Relaxed structures: amorphous Zr53Pb24Ti23 oxide

A learned potential made each cell by melting and quenching, and DFT then relaxed it at 0 K.

A cell of the glass, with its volume free (O63Pb9Ti8Zr19), relaxed in r2SCAN+rVV10:
99
Lattice="11.333 0 0 0 11.333 0 0 0 11.333" pbc="T T T"
Pb 5.765 5.817 0.104
Zr 4.741 10.024 0.45
O 2.616 2.998 0.651
O 11.13 4.173 0.678
Zr 2.466 0.962 0.765
O 9.117 2.241 0.758
O 2.008 5.703 0.98
O 9.059 8.659 0.995
Zr 7.576 0.779 1.107
O 6.723 10.24 1.16
O 2.822 10.426 1.37
O 0.399 0.927 1.585
Ti 1.482 4.027 1.568
Pb 10.638 6.762 1.652
O 2.067 8.003 1.712
O 4.557 6.599 1.939
Ti 9.959 3.472 2.024
O 9.123 11.166 2.061
O 7.243 7.164 2.339
Pb 4.584 3.109 2.392
O 9.112 5.042 2.377
O 4.696 9.232 2.412
O 6.717 1.714 2.638
O 3.209 1.405 2.84
Ti 2.878 9.271 2.78
Zr 8.683 9.269 2.895
Ti 10.632 0.642 3.025
O 0.264 3.546 2.953
Zr 2.668 6.34 2.97
Ti 5.669 7.683 3.034
O 2.719 4.349 3.118
O 9.586 2.099 3.355
O 0.716 6.51 3.522
O 9.476 7.55 3.812
Zr 8.054 5.961 3.932
O 6.93 9.278 3.874
O 10.375 10.19 3.912
O 3.348 7.838 4.179
O 2.192 10.221 4.157
O 7.613 3.954 4.326
O 5.852 6.366 4.316
Ti 7.084 2.164 4.369
O 0.592 0.924 4.488
O 5.216 2.233 4.656
Zr 3.039 0.802 4.758
O 7.749 0.539 5.109
Pb 0.468 3.294 5.238
O 9.818 5.262 5.188
Zr 11.256 6.807 5.406
O 4.482 10.897 5.443
Zr 0.219 10.495 5.58
Zr 6.522 10.097 5.748
O 1.03 8.603 5.933
O 5.179 8.553 5.942
O 7.483 6.071 6.091
Zr 3.152 9.166 6.092
O 3.037 2.25 6.187
O 1.223 5.615 6.202
O 9.768 2.6 6.434
O 7.042 2.714 6.437
Zr 8.544 4.194 6.439
Zr 5.444 6.591 6.362
O 7.848 8.825 6.506
O 1.996 11.011 6.451
Zr 4.951 2.821 6.639
O 4.612 4.765 6.821
Zr 8.64 0.987 6.996
O 10.224 11.033 6.991
O 10.304 7.464 7.175
O 3.587 7.239 7.354
O 6.919 11.206 7.512
Zr 8.321 7.295 7.692
Pb 2.557 5.359 7.999
O 3.615 9.678 8.04
O 8.879 5.231 8.072
O 6.217 7.176 8.217
Pb 2.856 0.561 8.437
O 5.002 1.85 8.383
O 7.997 1.894 8.718
Pb 11.126 8.812 8.753
Zr 4.623 8.245 9.112
Zr 6.37 0.696 9.361
O 8.891 8.26 9.432
O 10.263 2.639 9.737
Pb 10.584 4.878 9.712
O 5.728 10.05 9.8
O 3.809 6.454 10.106
O 1.058 7.305 10.096
O 1.567 0.605 10.379
Ti 8.489 2.877 10.352
O 8.083 11.105 10.489
O 8.443 4.601 10.621
Pb 10.7 0.58 10.719
O 3.404 8.845 10.727
Zr 7.735 9.141 10.874
O 6.811 2.035 10.961
O 6.025 7.961 10.981
Ti 2.446 7.25 11.163
O 4.424 0.604 11.309

A cell of the glass, with its volume free (O64Pb8Ti9Zr19), relaxed in r2SCAN+rVV10:
100
Lattice="11.1448 0 0 0 11.1448 0 0 0 11.1448" pbc="T T T"
O 1.344 10.027 0.25
O 11.105 6.938 0.296
Ti 7.881 8.315 0.301
Pb 2.562 5.342 0.41
O 5.572 10.856 0.476
O 6.111 7.982 0.674
Pb 6.563 5.123 0.773
O 8.401 0.258 1.038
O 11.048 2.226 1.039
Zr 8.929 2.238 1.122
O 9.474 8.917 1.199
O 4.562 4.833 1.589
O 3.389 9.068 1.966
Zr 5.364 9.442 2
Ti 1.746 10.077 1.974
O 2.499 0.654 2.232
Zr 10.632 7.49 2.285
O 8.081 3.588 2.38
O 1.182 8.272 2.613
O 7.214 9.841 2.842
Zr 9.228 10.467 2.766
O 0.17 10.788 2.784
O 1.87 3.481 2.941
Zr 0.612 1.804 2.994
O 2.567 5.939 3.014
O 9.54 1.401 3.087
O 10.581 5.641 3.09
Zr 3.93 4.301 3.336
O 5.129 7.84 3.371
O 4.433 2.359 3.47
O 7.735 6.325 3.471
O 4.932 10.738 3.602
Zr 8.834 4.747 3.711
O 9.718 8.622 3.743
Zr 3.02 7.824 3.8
Ti 3.587 0.883 3.972
O 10.782 3.193 4.297
Zr 1.051 4.889 4.291
O 5.594 4.874 4.36
O 2.397 9.716 4.511
O 1.784 1.133 4.64
O 7.177 1.466 4.841
Zr 6.189 6.792 4.788
Zr 6.628 10.657 4.763
O 8.772 10.71 4.83
O 1.472 6.894 5.038
Zr 9.214 1.78 5.267
O 2.817 4.501 5.335
O 7.254 8.576 5.305
O 4.143 7.044 5.498
O 8.613 3.904 5.563
Ti 9.099 8.822 5.565
Ti 1.212 10.651 5.603
O 4.213 1.05 5.72
O 10.83 0.724 5.916
Pb 5.813 2.981 5.85
O 9.58 7.057 5.958
O 0.099 5.11 6.228
O 11.14 9.196 6.172
O 7.255 5.991 6.582
O 5.875 10.447 6.637
Ti 3.248 5.822 6.671
Zr 0.5 7.283 6.74
Zr 9.275 5.311 7.019
O 2.125 10.775 7.146
Pb 1.121 2.991 7.24
O 8.773 1.834 7.312
O 8.654 9.569 7.323
O 4.861 5.355 7.4
Zr 4.068 0.065 7.489
O 2.289 7.077 7.66
O 2.664 4.405 8.03
Pb 10.139 0.11 8.081
Ti 6.486 5.797 8.302
Zr 6.858 9.655 8.255
O 6.355 3.456 8.382
O 10.498 6.564 8.403
O 4.066 1.719 8.552
O 10.257 3.734 8.591
O 6.347 7.629 8.651
O 8.209 5.106 8.81
O 4.745 9.836 8.86
O 7.025 0.479 8.982
Zr 4.331 3.751 8.962
Zr 8.178 2.822 9.077
O 1.171 1.798 9.458
O 5.355 5.432 9.89
Pb 4.377 7.872 9.887
O 9.541 1.545 10.087
Zr 10.101 5.545 10.146
O 7.799 9.589 10.187
Ti 11.073 2.73 10.289
Pb 10.945 8.9 10.323
O 3.463 3.384 10.715
O 0.605 4.439 10.656
Ti 7.048 0.357 10.826
Pb 3.072 1.159 10.783
O 9.151 3.89 10.943
O 8.52 6.8 10.874
O 7.145 2.226 10.984

A cell of the glass, with its volume free (O63Pb9Ti8Zr19), relaxed in r2SCAN+rVV10:
99
Lattice="11.1759 0 0 0 11.1759 0 0 0 11.1759" pbc="T T T"
O 1.563 0.978 0.023
Ti 5.838 2.193 0.139
O 4.03 2.177 0.283
Zr 6.365 10.273 0.304
Zr 10.02 5.111 0.406
O 1.318 8.819 0.549
Zr 0.399 10.611 0.575
O 3.819 10.564 0.592
Zr 6.649 5.439 0.715
O 0.298 3.55 0.774
O 4.644 6.317 0.847
O 8.363 6.504 0.838
O 8.242 9.485 0.842
Zr 3.714 8.594 0.894
O 6.053 3.653 1.241
O 6.475 0.927 1.267
O 2.056 5.713 1.804
O 5.603 8.983 1.83
O 10.237 10.981 2.03
O 8.861 4.277 2.092
O 10.596 6.233 2.118
O 1.547 11.137 2.319
Pb 3.571 1.01 2.38
Ti 1.296 4.041 2.489
Ti 8.972 9.622 2.517
O 2.735 3.132 2.718
O 2.822 8.33 2.706
Pb 9.119 2.129 2.76
O 6.646 6.14 2.812
Zr 1.108 7.077 3.031
Pb 4.366 5.412 3.106
Zr 8.714 6.007 3.085
O 8.442 7.998 3.209
O 11.01 8.875 3.244
O 0.002 2.917 3.42
O 7.653 10.397 3.373
Zr 6.365 8.412 3.667
Ti 0.463 10.557 3.658
O 1.033 5.148 4.085
O 4.739 7.4 4.313
O 5.1 10.029 4.449
Pb 6.351 0.761 4.587
Zr 3.387 8.959 4.722
O 10.347 0.133 4.764
O 9.404 5.475 4.918
O 1.686 7.608 4.924
O 1.842 10.413 4.899
O 9.028 2.722 5.082
Zr 10.828 3.948 5.163
O 7.373 8.444 5.508
Zr 9.502 1.195 6.273
O 7.669 -0.001 6.381
Pb 11.03 9.147 6.422
O 11.155 2.469 6.593
O 2.537 3.347 6.636
O 6.01 2.132 6.708
Pb 2.456 6.548 6.705
O 3.553 8.588 6.688
O 5.395 4.984 6.841
Pb 1.777 0.954 6.924
O 0.116 5.089 6.953
Pb 9.42 6.454 6.962
Ti 7.35 9.304 7.022
Zr 4.406 3.274 7.349
O 10.768 11.172 7.634
O 5.734 10.139 7.735
O 9.025 9.299 7.844
O 7.956 5.035 7.946
O 6.765 7.674 7.948
O 0.998 7.979 7.99
Ti 6.133 5.991 8.127
O 8.668 1.573 8.199
Zr 6.437 0.879 8.256
O 4.18 1.459 8.293
Zr 1.342 4.088 8.267
O 4.358 6.764 8.48
Zr 4.343 8.882 8.602
Zr 8.472 3.457 9.029
O 3.527 4.112 8.986
O 1.574 2.202 9.109
O 2.919 10.213 9.091
Ti 9.571 10.829 9.115
O 10.592 3.662 9.462
O 6.655 2.618 9.566
O 1.664 5.68 9.591
O 7.808 10.74 9.647
O 5.929 5.437 9.921
Zr 0.933 7.727 9.941
Zr 3.363 0.754 10.044
O 5.472 0.459 10.126
O 10.6 9.565 10.073
Zr 3.748 5.784 10.161
Pb 8.472 7.993 10.198
O 10.448 6.646 10.308
O 3.028 7.727 10.301
O 5.428 8.824 10.387
O 10.265 0.948 10.521
Ti 0.33 2.274 10.527
O 8.323 4.304 10.793

A cell of the glass, with its volume free (O63Pb9Ti8Zr19), relaxed in r2SCAN+rVV10:
99
Lattice="11.098 0 0 0 11.098 0 0 0 11.098" pbc="T T T"
O 7.02 1.532 0.104
O 10.58 5.064 0.14
O 9.617 2.559 0.215
O 0.471 8.811 0.356
O 7.834 4.993 0.454
Zr 2.707 8.513 0.476
O 2.895 10.604 0.718
Pb 6.153 10.639 0.843
O 9.342 10.67 0.842
Zr 6.814 3.24 1.152
O 1.402 6.657 1.165
O 9.739 7.3 1.155
Ti 9.957 1.167 1.336
O 3.313 1.884 1.449
O 0.711 1.146 1.476
O 3.8 6.888 1.475
O 5.198 4.389 1.679
Pb 6.087 6.604 1.726
Zr 9.468 5.155 1.822
Ti 1.367 3.125 1.895
O 2.621 4.478 2.104
Zr 0.269 7.867 2.427
O 10.974 3.905 2.515
O 1.966 9.12 2.485
Zr 2.367 0.224 2.616
O 8.186 3.745 2.683
O 6.016 2.196 2.784
Zr 4.117 3.103 3.045
O 9.337 1.186 3.088
Ti 3.08 6.135 3.073
O 2.117 2.356 3.507
O 9.886 6.45 3.512
O 1.511 6.703 3.835
O 7.112 7.91 3.792
O 4.091 7.68 3.901
O 10.597 9.096 3.876
O 3.903 10.928 3.85
Zr 7.684 2.194 4.131
O 4.06 4.932 4.094
O 1.043 0.128 4.209
Zr 8.944 8.071 4.59
Zr 10.195 0.078 4.737
Ti 5.601 8.009 4.794
Pb 2.329 9.06 4.95
O 8.55 10.049 4.905
O 6.571 0.682 4.992
O 4.213 2.223 5.044
Pb 0.159 5.007 5.039
Ti 4.8 0.472 5.394
O 7.153 3.512 5.462
O 9.182 1.807 5.636
O 5.412 9.498 5.767
Pb 1.917 1.911 5.895
O 5.687 6.673 6.054
Pb 5.007 4.141 6.288
O 9.21 5.084 6.332
O 8.823 7.938 6.522
O 2.203 4.355 6.579
O 3.296 11.006 6.572
O 10.867 11.015 6.688
O 2.981 7.547 6.868
Pb 7.37 10.378 6.857
O 0.274 6.588 6.956
Zr 8.537 3.329 7.067
O 5.491 0.946 7.382
Ti 4.631 7.226 7.452
Zr 2.014 5.841 7.76
Zr 9.406 6.503 7.777
O 10.46 2.841 7.915
O 6.761 3.67 8.094
Pb 0.863 9.103 8.218
Zr 10.12 0.799 8.31
O 4.14 5.747 8.327
O 8.177 1.467 8.382
O 5.098 8.74 8.404
Zr 4.193 10.742 8.441
O 7.355 6.92 8.676
O 9.034 4.708 8.95
O 9.981 10.077 9.21
Zr 6.239 1.813 9.259
O 0.96 5.138 9.339
O 2.399 10.446 9.325
O 3.937 1.51 9.512
O 10.26 7.405 9.496
O 0.46 1.364 9.648
Zr 7.106 5.104 9.596
O 5.924 10.865 9.667
O 2.063 7.429 9.836
Zr 10.877 3.479 9.886
Ti 6.086 8.126 9.954
O 5.823 3.595 10.372
Zr 2.309 1.11 10.64
O 5.715 6.412 10.553
Ti 0.465 6.593 10.65
Pb 3.694 4.861 10.938
O 7.48 8.769 10.933
Zr 9.572 8.972 10.874
O 4.719 8.77 11.013
O 1.54 3.131 11.074

A cell of the glass, with its volume free (O62Pb8Ti8Zr19), relaxed in r2SCAN+rVV10:
97
Lattice="11.1196 0 0 0 11.1196 0 0 0 11.1196" pbc="T T T"
Zr 2.723 7.214 0.091
Zr 7.855 2.479 0.432
Zr 11.062 3.912 0.546
O 7.037 4.361 0.521
Zr 10.768 8.265 0.681
Pb 3.47 3.973 0.837
O 10.37 5.777 0.757
Ti 10.165 0.258 1.092
O 0.088 1.718 1.321
Zr 6.99 8.567 1.335
O 6.282 10.782 1.358
Zr 8.375 5.63 1.543
O 1.436 8.039 1.46
O 9.239 3.607 1.596
O 3.543 6.045 1.6
Pb 3.582 10.463 1.551
O 5.023 8.31 1.704
O 9.034 7.698 1.762
O 1.509 3.836 1.894
O 10.272 9.877 2.178
O 8.726 1.149 2.272
O 6.492 2.231 2.338
O 6.86 6.695 2.54
Ti 7.087 0.348 2.738
O 3.564 2.141 2.744
Zr 4.922 6.637 2.928
O 1.58 0.086 2.96
Zr 1.45 2.109 3.056
O 7.596 9.565 3.22
O 4.977 4.562 3.316
Ti 5.107 2.817 3.433
Ti 9.003 3.067 3.445
O 8.645 4.863 3.607
O 10.715 2.834 3.842
Pb 9.8 8.454 3.846
O 6.112 0.165 4.353
O 1.178 8.698 4.415
Ti 1.559 10.382 4.572
O 4.274 7.423 4.666
O 8.067 2.323 4.846
O 1.783 2.181 5.083
Ti 7.124 9.626 5.087
O 5.162 2.518 5.267
O 7.089 7.801 5.347
O 3.076 10.903 5.515
O 8.753 10.212 5.627
Pb 0.484 4.029 5.723
Pb 2.186 7.03 5.807
O 0.378 11.073 5.833
Zr 4.991 0.482 6.074
Pb 8.01 5.673 6.064
O 5.583 9.622 6.203
Ti 5.337 7.569 6.277
O 5.542 5.75 6.369
O 2.86 4.743 6.671
Zr 7.885 2.309 6.805
Zr 4.656 3.876 6.837
Zr 1.926 0.994 6.948
O 9.689 3.328 7.178
O 3.705 7.924 7.215
Zr 10.018 10.431 7.246
O 6.573 0.81 7.299
O 3.833 1.801 7.272
O 6.697 3.733 7.413
O 1.159 2.843 7.602
O 0.038 8.808 7.561
O 9.117 6.82 7.871
O 0.753 5.882 8.043
O 9.003 1.02 8.104
O 6.183 7.812 8.154
O 2.86 10.573 8.234
O 8.482 9.644 8.307
O 0.399 0.464 8.434
Ti 10.869 7.322 8.573
Zr 2.067 4.478 8.711
Zr 10.511 2.377 8.774
O 4.077 3.992 8.848
Zr 4.438 8.799 8.909
Zr 7.941 7.884 9.273
O 5.497 10.486 9.29
Zr 7.454 0.007 9.41
Pb 4.303 1.356 9.658
Pb 6.021 5.316 9.694
Zr 1.577 10.226 9.814
O 1.131 8.02 9.921
O 0.904 3.224 9.984
O 4.376 7.01 9.962
O 6.673 1.838 10.063
O 9.812 7.72 10.07
O 9.443 3.221 10.259
O 2.067 5.383 10.554
O 3.282 9.193 10.605
O 7.529 9.417 10.651
O 8.878 0.674 10.88
O 10.95 10.186 10.924
O 2.398 0.45 10.997
O 7.344 6.923 11.036

A cell of the glass, with its volume free (O63Pb9Ti8Zr19), relaxed in r2SCAN+rVV10:
99
Lattice="11.159 0 0 0 11.159 0 0 0 11.159" pbc="T T T"
Zr 10.182 9.746 0.045
Pb 7.129 1.734 0.109
O 0.007 0.724 0.233
Zr 4.883 5.048 0.247
O 10.35 7.62 0.161
Zr 2.741 8.349 0.153
O 11.075 4.895 0.401
O 5.102 2.98 0.454
O 1.114 9.579 0.51
O 8.851 11.142 0.74
O 1.52 6.847 0.845
O 4.043 6.84 0.91
Pb 6.022 9.502 1.132
O 2.924 4.489 1.19
Ti 1.079 3.902 1.333
O 2.366 1.989 1.57
Zr 1.94 11.127 1.67
O 3.432 9.513 1.753
O 6.357 0.399 1.905
O 6.299 5.183 1.949
Zr 9.88 1.135 2.047
Zr 10.991 7.206 2.147
O 10.063 9.037 2.191
O 11.033 2.825 2.261
O 8.207 2.381 2.35
O 9.335 5.98 2.383
O 7.302 8.137 2.448
Zr 2.817 6.211 2.596
Ti 7.56 6.46 2.646
O 0.939 5.201 2.811
O 0.214 11.147 2.925
O 1.589 7.954 3.159
O 5.294 2.407 3.438
Zr 7.017 1.204 3.572
O 4.158 7.497 3.599
O 2.844 11.143 3.561
O 8.916 0.292 3.732
Pb 3.074 2.345 3.789
Zr 5.969 4.237 3.823
Pb 9.948 4.203 3.809
O 4.076 4.97 3.787
Ti 3.671 9.423 3.755
Zr 10.066 9.772 4.085
O 5.33 9.979 4.175
O 10.563 7.624 4.316
O 7.345 5.884 4.358
O 7.419 3.137 4.832
O 2.155 6.229 5.039
Ti 1.222 7.984 5.084
O 8.315 9.228 5.138
Zr 4.266 6.395 5.399
O 2.825 8.876 5.367
O 6.807 0.577 5.706
O 0.242 9.631 5.783
Zr 6.452 9.546 5.864
O 5.446 4.615 5.968
Pb 8.891 7.103 6.042
O 5.634 7.713 6.026
O 4.236 1.916 6.05
O 10.711 4.732 6.281
Ti 7.271 3.706 6.619
Pb 1.918 1.036 6.667
Zr 1.414 5.299 6.8
Ti 5.535 1.157 6.908
O 2.328 3.475 6.888
O 0.757 7.329 6.889
Pb 9.517 0.7 7.007
O 8.806 2.813 7.139
O 3.54 5.817 7.316
O 5.072 10.591 7.328
O 7.955 5.171 7.39
Zr 4.137 3.744 7.704
O 6.108 2.768 7.775
O 7.283 9.082 7.765
Zr 0.858 9.06 8.015
Zr 9.799 4.383 8.142
O 2.321 10.402 8.128
O 0.262 1.414 8.245
Pb 5.282 7.328 8.513
O 3.85 1.713 8.736
O 0.654 4.974 8.66
O 8.5 0.397 8.892
O 10.564 9.636 9.149
O 9.637 6.166 9.21
Ti 7.537 10.106 9.236
Zr 4.039 10.799 9.233
O 1.605 7.799 9.485
O 3.863 4.228 9.664
O 9.795 3.098 9.76
O 4.101 8.871 9.898
O 6.024 10.927 9.94
Ti 11.157 1.956 9.959
O 6.083 5.872 10.083
Zr 0.351 6.294 10.192
O 8.168 8.969 10.528
O 1.375 2.98 10.563
Zr 3.347 2.41 10.831
Pb 8.215 6.64 10.846
O 3.189 0.324 10.947
